Relaxed structures: P63/mmc SrCuAs(10-12) on Pm-3m ScF3(110)

1 cell of SrCuAs(10-12) on 2 of ScF3(110), with [1-210] along [001]; the film is strained by +1.4% and −5.0% in the plane and +1.3% along its normal. The learned potential PET-MAD placed the film on the substrate, for up to three pairs of terminations. DFT then relaxed up to 6 Å on each side of the interface, with the rest of the substrate held and the rest of the film rigid, and the same atoms of each slab alone.

The interface (16 As, 16 Cu, 42 F, 14 Sc and 16 Sr atoms), relaxed in r2SCAN+rVV10:
104
Lattice="4.0316 0 0 0 11.403 0 0 0 56" pbc="T T F"
F 0 0.717 7.211
F 0 6.419 7.211
Sc 0.005 0.013 8.899
F 2.02 5.467 8.928
Sc 0.005 5.714 8.899
F 2.02 11.169 8.928
F 4.031 4.084 10.13
F 4.031 9.786 10.13
F 0.001 1.382 10.304
F 0.001 7.084 10.304
Sc 0.003 2.854 11.69
F 2.018 2.85 11.715
Sc 0.003 8.555 11.69
F 2.018 8.552 11.715
F 0 1.425 13.107
F 0 4.276 13.107
F 0 7.127 13.107
F 0 9.978 13.107
Sc 0 0 14.532
F 2.016 0 14.532
Sc 0 5.702 14.532
F 2.016 5.702 14.532
F 0 1.425 15.957
F 0 4.276 15.957
F 0 7.127 15.957
F 0 9.978 15.957
Sc 0 2.851 17.383
F 2.016 2.851 17.383
Sc 0 8.552 17.383
F 2.016 8.552 17.383
F 0 1.425 18.808
F 0 4.276 18.808
F 0 7.127 18.808
F 0 9.978 18.808
Sc 0 0 20.233
F 2.016 0 20.233
Sc 0 5.702 20.233
F 2.016 5.702 20.233
F 0 1.425 21.659
F 0 4.276 21.659
F 0 7.127 21.659
F 0 9.978 21.659
F 2.015 2.861 23.042
F 2.005 8.653 23.023
Sc 0.001 2.853 23.081
Sc 4.015 8.516 23.078
F 3.679 6.937 24.224
F 0.283 1.313 24.414
F 3.775 4.112 24.629
F 0.283 9.748 24.694
Sc 0.504 11.35 25.839
Sc 3.398 5.715 25.872
F 1.394 5.932 25.938
F 2.518 11.391 25.875
F 3.367 7.53 26.788
F 0.766 1.371 27.234
Sr 1.274 7.281 28.301
As 3.186 4.801 28.372
Cu 1.047 10.365 28.487
Sr 2.912 1.72 28.709
As 3.074 9.861 29.234
Cu 1.138 4.078 29.299
Cu 3.141 8.177 30.988
As 1.072 2.489 31.126
Sr 3.127 4.969 31.524
Sr 1.086 10.683 31.645
Cu 3.091 1.695 32.045
As 1.119 7.453 31.993
As 3.119 0.132 33.892
Cu 1.101 5.838 33.881
Sr 1.101 2.571 34.367
Sr 3.117 8.271 34.371
As 3.117 5.002 34.85
Cu 1.101 10.7 34.856
Cu 3.117 3.404 36.699
As 1.103 9.1 36.71
Sr 3.117 0.136 37.185
Sr 1.101 5.837 37.19
As 1.101 2.568 37.668
Cu 3.116 8.266 37.674
Cu 1.101 0.97 39.517
As 3.119 6.666 39.528
Sr 3.117 3.403 40.008
Sr 1.101 9.105 40.003
As 3.117 0.134 40.486
Cu 1.101 5.831 40.492
As 1.103 4.232 42.346
Cu 3.117 9.939 42.336
Sr 1.101 0.969 42.826
Sr 3.117 6.671 42.822
Cu 3.116 3.397 43.311
As 1.101 9.103 43.305
Cu 1.101 7.548 45.145
As 3.118 1.792 45.181
Sr 1.102 4.266 45.619
Sr 3.116 9.971 45.577
As 3.117 6.757 46.111
Cu 1.102 1.006 46.161
Cu 3.12 5.092 47.928
As 1.104 10.818 48.039
Sr 1.099 7.424 48.405
Sr 3.121 1.986 48.556
Cu 3.119 10.059 48.653
As 1.106 4.283 48.808

The strained slab of P63/mmc SrCuAs(10-12) alone (16 As, 16 Cu and 16 Sr atoms), relaxed in r2SCAN+rVV10:
48
Lattice="4.0316 0 0 0 11.403 0 0 0 33.6" pbc="T T F"
As 3.115 4.894 6.599
Cu 1.099 10.384 6.658
Sr 1.099 7.159 6.795
Sr 3.114 1.75 7.023
Cu 1.099 4.052 7.448
As 3.115 9.794 7.361
Cu 3.114 8.158 9.221
As 1.099 2.403 9.291
Sr 3.114 4.911 9.739
Sr 1.099 10.607 9.796
Cu 3.114 1.622 10.247
As 1.098 7.406 10.212
As 3.115 0.08 12.094
Cu 1.097 5.787 12.083
Sr 1.097 2.519 12.569
Sr 3.114 8.219 12.574
As 3.113 4.95 13.053
Cu 1.097 10.648 13.058
Cu 3.113 3.352 14.902
As 1.099 9.048 14.913
Sr 3.113 0.085 15.388
Sr 1.098 5.785 15.392
As 1.097 2.516 15.871
Cu 3.113 8.214 15.877
Cu 1.097 0.918 17.72
As 3.115 6.614 17.731
Sr 3.114 3.351 18.21
Sr 1.097 9.053 18.206
As 3.113 0.082 18.689
Cu 1.097 5.779 18.695
As 1.099 4.18 20.549
Cu 3.113 9.887 20.538
Sr 1.098 0.917 21.029
Sr 3.113 6.619 21.024
Cu 3.113 3.345 21.513
As 1.097 9.051 21.507
Cu 1.097 7.496 23.348
As 3.114 1.74 23.383
Sr 1.098 4.215 23.821
Sr 3.112 9.919 23.78
As 3.114 6.705 24.313
Cu 1.098 0.954 24.364
Cu 3.117 5.04 26.131
As 1.1 10.767 26.241
Sr 1.095 7.372 26.608
Sr 3.117 1.934 26.759
Cu 3.116 10.008 26.855
As 1.102 4.231 27.011
